Relaxed structures: amorphous Fe56B24Y11Si9

A learned potential made each cell by melting and quenching, and DFT then relaxed it at 0 K.

A cell of the glass, with its volume free (B23Fe55Si9Y11), relaxed in r2SCAN:
98
Lattice="10.665 0 0 0 10.665 0 0 0 10.665" pbc="T T T"
Si 0.66 8.555 0.335
Y 3.536 9.664 0.301
Fe 0.568 6.142 0.756
Fe 6.31 9.575 0.948
Y 5.072 2.245 0.952
B 2.668 5.901 1.032
Fe 4.529 6.95 1.128
Fe 7.797 3.288 1.197
Fe 8.888 6.315 1.23
Fe 8.855 8.939 1.194
Fe 6.038 5.12 1.55
Si 7.591 0.779 1.581
Y 1.501 1.951 1.695
Fe 10.114 4.114 1.902
B 1.564 4.787 2.034
Fe 2.249 7.74 1.958
Fe 3.641 4.388 2.054
B 10.648 7.64 2.099
B 9.247 2.161 2.215
Si 6.854 7.473 2.257
Fe 0.646 9.704 2.308
Fe 9.539 0.296 2.843
Fe 4.817 8.68 2.816
Fe 7.819 5.34 3.075
Fe 5.443 0.283 3.201
B 8.353 3.391 3.236
Fe 7.573 9.674 3.284
Fe 2.925 10.387 3.327
Fe 0.09 5.932 3.367
Fe 9.066 7.748 3.386
Fe 5.866 3.607 3.47
Fe 2.741 6.147 3.633
Fe 7.624 1.582 3.733
Fe 3.725 2.22 3.655
B 3.95 4.315 3.97
B 3.122 8.28 3.965
Fe 10.203 2.489 4.112
Fe 1.845 4 4.059
B 9.374 4.431 4.09
Fe 0.967 8.168 4.051
B 1.758 1.958 4.318
Fe 0.655 0.226 4.47
B 6.111 9.144 4.524
B 9.808 9.364 4.465
B 5.755 1.923 4.57
Y 5.4 6.488 4.794
B 4.558 0.847 5.116
Si 8.391 6.048 5.127
B 1.182 6.233 5.128
B 2.277 9.404 5.177
Fe 4.311 9.47 5.322
Fe 8.036 8.703 5.433
Fe 6.602 0.311 5.546
Fe 9.035 0.381 5.584
Fe 2.658 0.737 5.669
Fe 10.526 4.774 5.697
Fe 10.011 7.426 5.743
Fe 2.702 7.478 5.94
Y 7.632 3.373 6.022
Fe 0.941 2.663 6.101
Y 4.072 3.189 6.323
B 6.077 8.904 6.273
Fe 0.571 9.268 6.299
Fe 2.194 5.163 6.682
B 0.92 6.758 6.822
B 7.342 9.725 7.108
Fe 4.5 8.017 7.396
Fe 2.651 9.699 7.433
Fe 0.473 0.657 7.454
B 2.458 1.444 7.465
Y 7.378 7.015 7.679
Fe 9.299 9.446 7.686
B 10.592 7.809 7.786
Fe 8.03 0.882 7.877
Si 9.782 2.542 7.861
Fe 4.521 5.53 7.853
Y 5.056 0.312 7.989
Fe 1.39 2.932 8.513
Y 10.277 5.286 8.486
B 2.737 4.491 8.587
Si 5.814 3.227 8.785
Fe 0.816 9.462 8.885
Y 2.292 7.061 9.115
Fe 3.552 2.68 9.273
Si 2.073 0.788 9.384
Fe 8.043 3.052 9.412
Si 7.612 9.506 9.422
Si 5.129 7.167 9.542
Fe 9.552 7.938 9.621
B 8.424 6.241 9.912
Fe 6.957 1.022 10.044
Fe 6.664 5.173 9.95
Y 9.845 0.622 10.331
Fe 10.331 3.328 10.299
Fe 4.198 4.869 10.252
Fe 1.861 4.297 10.562
B 8.726 4.66 10.573
Fe 7.104 7.556 10.62

A cell of the glass, with its volume free (B25Fe57Si9Y11), relaxed in r2SCAN:
102
Lattice="10.7507 0 0 0 10.7507 0 0 0 10.7507" pbc="T T T"
Y 5.431 9.897 0
B 7.293 1.006 0.146
Fe 3.087 5.119 0.125
B 9.783 2.885 0.169
Y 3.304 2.258 0.417
Fe 9.336 0.716 0.521
Si 7.645 5.288 0.546
Fe 5.475 4.197 0.648
Fe 7.83 2.884 0.777
Fe 0.552 9.683 0.814
Fe 0.817 3.755 1.079
B 4.047 6.517 1.099
Fe 5.853 1.855 1.506
Fe 2.706 10.452 1.639
Si 0.96 1.239 1.651
B 9.862 2.287 1.786
B 0.116 5.87 1.931
Fe 2.009 6.606 1.882
Fe 4.084 8.281 1.908
Fe 9.435 4.313 1.988
Fe 8.909 6.548 2.134
Fe 7.365 0.207 2.177
B 2.024 8.664 2.312
B 6.062 9.178 2.414
Fe 3.836 4.934 2.508
Y 6.21 6.708 2.611
B 5.098 3.443 2.652
Fe 0.049 8.017 2.683
Fe 4.852 10.725 2.847
Fe 7.048 4.155 2.94
Fe 8.316 8.905 2.868
Si 1.641 4.63 3.108
Fe 8.38 2.203 3.177
Fe 10.136 0.544 3.264
Fe 0.17 2.851 3.44
B 3.223 9.444 3.378
Y 3.072 1.905 3.737
Si 6.158 1.968 3.84
B 4.793 8.7 3.755
B 9.154 3.95 4.04
Fe 10.497 5.75 4.044
B 8.347 5.549 4.1
B 8.808 7.253 4.078
B 9.853 9.462 4.125
Fe 1.251 9.841 4.081
Fe 6.477 9.625 4.341
Y 2.766 7.089 4.639
Fe 4.971 4.243 4.748
Fe 8.137 0.479 4.854
B 0.686 1.445 4.913
Fe 10.662 7.901 5.199
Fe 7.438 3.802 5.343
Fe 3.791 9.846 5.264
Fe 5.48 0.677 5.55
Fe 9.568 2.349 5.536
Fe 8.388 8.896 5.557
Y 1.608 3.943 5.838
B 5.804 2.642 5.923
Y 6.184 6.953 5.913
Fe 10.371 10.588 5.86
Si 9.614 4.618 6.081
Fe 8.834 6.688 6.061
Fe 2.185 0.665 6.203
B 6.842 10.11 6.324
Fe 3.842 2.729 6.639
Si 1.328 9.091 6.554
B 0.458 1.673 6.722
B 4.079 0.487 6.892
Si 4.127 5.216 6.956
B 8.418 10.469 7.003
Fe 7.35 1.543 7.063
B 8.426 3.254 7.211
B 5.336 1.864 7.542
Fe 6.308 3.828 7.616
Y 0.301 6.438 7.744
Fe 9.748 9.108 7.841
Fe 10.414 3.394 7.896
B 8.486 7.3 7.922
Y 3.705 8.717 7.93
Fe 9.686 1.057 7.97
Fe 7.153 8.768 8.021
Fe 5.797 10.67 7.979
Fe 8.233 5.216 8.138
Fe 1.079 0.008 8.233
Fe 1.894 2.371 8.166
Fe 3.704 1.044 8.706
Fe 2.836 6.056 8.814
Fe 4.28 3.725 8.97
Fe 8.385 2.699 9.222
Fe 7.988 10.736 9.236
Fe 0.898 8.601 9.371
Si 1.319 4.185 9.511
Y 5.634 6.427 9.47
Fe 6.012 2.006 9.602
B 10.171 10.332 9.58
B 6.821 4.061 9.707
Fe 0.391 1.666 9.952
Fe 9.654 4.726 10.071
Si 2.543 10.279 10.095
Y 8.903 8.084 10.49
Fe 0.757 6.314 10.677
Fe 2.801 7.906 10.701

A cell of the glass, with its volume free (B23Fe55Si9Y11), relaxed in r2SCAN:
98
Lattice="10.7068 0 0 0 10.7068 0 0 0 10.7068" pbc="T T T"
Fe 7.324 2.708 0.086
Fe 3.976 0.653 0.228
Y 9.175 6.609 0.207
Fe 9.011 9.806 0.16
Fe 5.576 4.543 0.392
Fe 2.95 2.863 0.5
B 5.219 2.505 0.772
Fe 9.385 3.745 0.801
Fe 6.339 0.574 0.896
Fe 2.466 9.592 0.949
Si 0.575 2.415 1.22
Si 2.965 5.247 1.232
Fe 0.18 0.051 1.334
Fe 8.901 1.275 1.419
Fe 4.012 7.452 1.664
Fe 7.559 4.779 1.773
B 4.729 10.118 1.806
Fe 0.752 4.746 1.886
B 4.464 3.621 1.963
Y 6.831 8.466 2.173
B 9.569 5.232 2.309
B 9.27 9.985 2.326
Fe 2.138 0.899 2.385
Fe 4.433 1.529 2.403
Y 0.436 8.04 2.405
Fe 6.71 2.423 2.507
Si 5.369 5.623 2.555
B 5.877 0.151 2.867
Fe 2.418 3.296 2.882
Fe 7.93 0.419 3.447
Fe 8.32 6.202 3.483
Fe 0.116 10.662 3.73
Y 9.68 2.813 3.78
B 3.34 1.766 4.039
Fe 4.702 3.578 4.03
Si 7.023 4.327 3.977
Si 10.671 5.648 3.99
Y 2.854 6.007 4.087
Y 3.633 9.704 4.124
Fe 9.172 9.138 4.251
Fe 5.854 1.259 4.555
B 2.83 3.251 4.944
Si 7.566 7.718 4.974
Fe 1.541 1.397 5.134
Fe 5.806 6.046 5.099
Fe 1.021 4.134 5.431
B 7.768 1.488 5.45
Fe 7.248 10.111 5.514
B 5.841 8.503 5.77
Fe 9.643 0.466 5.874
Fe 4.065 1.811 5.921
Fe 6.356 3.328 5.935
Y 0.741 8.34 6.122
B 0.08 2.487 6.247
Y 8.732 5.096 6.2
Fe 4.179 4.44 6.275
Fe 5.066 10.279 6.34
Fe 8.698 8.837 6.857
Fe 2.277 2.884 7.033
Si 2.023 5.577 6.995
Fe 6.82 7.151 7.042
Fe 2.771 10.638 6.974
Fe 8.854 2.348 7.144
B 5.936 5.314 7.091
Fe 6.618 1.338 7.219
B 6.502 9.223 7.361
B 4.853 2.756 7.543
Y 4.155 7.74 7.515
B 4.654 1.025 7.651
B 10.165 10.104 7.659
Fe 0.624 1.124 7.767
Fe 0.276 3.68 7.955
Si 8.737 6.888 8.245
Fe 6.643 3.662 8.334
Fe 0.141 5.987 8.42
Fe 8.169 10.562 8.421
Fe 1.364 9.787 8.742
Fe 3.121 1.463 8.797
B 7.809 1.976 8.917
Fe 5.458 10.343 8.864
Fe 6.716 5.878 8.997
Fe 10.041 8.603 9.021
Fe 8.967 4.152 9.055
Y 3.694 4.546 9.065
Fe 7.093 8.341 9.179
B 1.495 2.634 9.274
B 3.29 9.961 9.447
Fe 5.379 2.014 9.481
Fe 9.944 1.942 9.758
Y 2.055 7.327 10.083
Fe 0.794 4.423 10.24
B 7.942 0.826 10.25
Si 5.184 6.911 10.295
B 6.996 9.959 10.287
Fe 1.537 0.79 10.353
B 7.507 4.643 10.394
Fe 4.825 9.102 10.687
B 0.423 9.293 10.651

A cell of the glass, with its volume free (B25Fe57Si9Y11), relaxed in r2SCAN:
102
Lattice="10.7853 0 0 0 10.7853 0 0 0 10.7853" pbc="T T T"
Y 6.331 1.445 0.625
Y 1.326 3.648 0.611
Fe 3.581 8.889 0.621
Fe 0.55 6.436 0.876
Fe 9.548 2.091 1.548
Fe 7.737 3.757 1.502
Fe 2.829 6.601 1.475
Si 1.372 8.733 1.621
Fe 10.779 0.055 1.721
Fe 5.209 6.874 1.686
Y 7.91 7.902 1.687
Fe 5.405 9.551 1.88
B 6.803 5.46 2.109
Y 3.129 0.784 2.217
Y 4.601 4.044 2.334
Fe 8.242 10.736 2.286
Fe 0.155 4.707 2.831
Fe 8.875 5.651 2.962
Fe 10.756 7.395 3.038
Fe 3.297 8.519 3.019
B 5.931 0.508 3.062
B 9.231 3.387 3.051
Fe 7.51 2.004 3.173
Fe 0.643 2.41 3.326
B 2.101 3.91 3.379
B 4.042 6.521 3.417
B 6.696 9.77 3.392
Fe 1.99 6.055 3.617
Si 9.859 9.576 3.634
Fe 7.327 4.154 3.846
Fe 5.483 8.215 3.881
Fe 6.031 6.032 4.097
Fe 9.578 1.213 4.197
Fe 5.269 2.037 4.44
Fe 7.851 8.497 4.514
B 10.454 5.875 4.586
Fe 4.607 10.325 4.591
Fe 7.195 0.325 4.871
Fe 2.669 2.499 4.861
Fe 3.722 4.684 4.902
Fe 9.534 3.872 5.045
B 5.781 4.003 5.15
Fe 1.155 4.402 5.181
Fe 8.354 6.253 5.217
B 0.351 2.427 5.328
Fe 10.265 7.958 5.421
Y 1.296 10.636 5.361
B 0.988 6.541 5.553
B 3.858 1.065 5.761
B 6.538 7.36 5.764
Y 3.542 7.569 5.819
Fe 7.379 2.527 5.934
B 7.399 4.561 5.889
Fe 9.091 10.082 5.889
Fe 6.209 9.354 6.26
Fe 5.678 5.551 6.53
Fe 9.654 1.742 6.583
B 2.675 3.65 6.622
Fe 4.673 3.096 6.673
Fe 5.678 0.901 6.811
Fe 10.225 5.621 6.804
B 7.846 0.635 6.911
B 3.827 4.942 7.148
Si 1.782 5.453 7.176
Fe 8.6 8.047 7.193
B 10.47 9.219 7.204
Fe 3.771 10.2 7.177
Fe 0.661 3.28 7.374
Fe 2.798 1.63 7.457
Si 8.936 3.744 7.534
Fe 0.827 7.613 7.483
Fe 7.828 5.748 7.583
Si 5.968 7.478 7.834
B 0.59 1.192 7.931
B 2.581 8.399 8.047
Fe 9.614 0.005 8.095
Fe 1.459 10.059 8.259
B 9.708 6.703 8.432
Fe 3.394 6.447 8.483
Fe 7.781 1.987 8.635
Si 5.263 2.079 8.749
Fe 2.899 3.948 8.834
Y 6.958 10.053 8.943
Fe 4.275 8.673 9
Fe 10.125 2.346 9.243
Fe 0.789 5.852 9.265
Si 7.817 7.25 9.426
Fe 3.864 0.316 9.613
B 0.172 0.438 9.594
Fe 1.834 1.704 9.599
Y 5.671 4.947 9.731
Fe 2.017 7.836 9.995
Y 10.17 8.72 10.044
B 2.726 5.73 10.284
Y 9.18 5.008 10.367
Fe 5.85 7.957 10.545
Fe 9.099 0.595 10.589
Si 3.826 2.548 10.637
B 8.499 2.579 10.588
B 3.983 6.958 10.556
Si 1.767 10.325 10.644
B 5.1 9.905 10.682
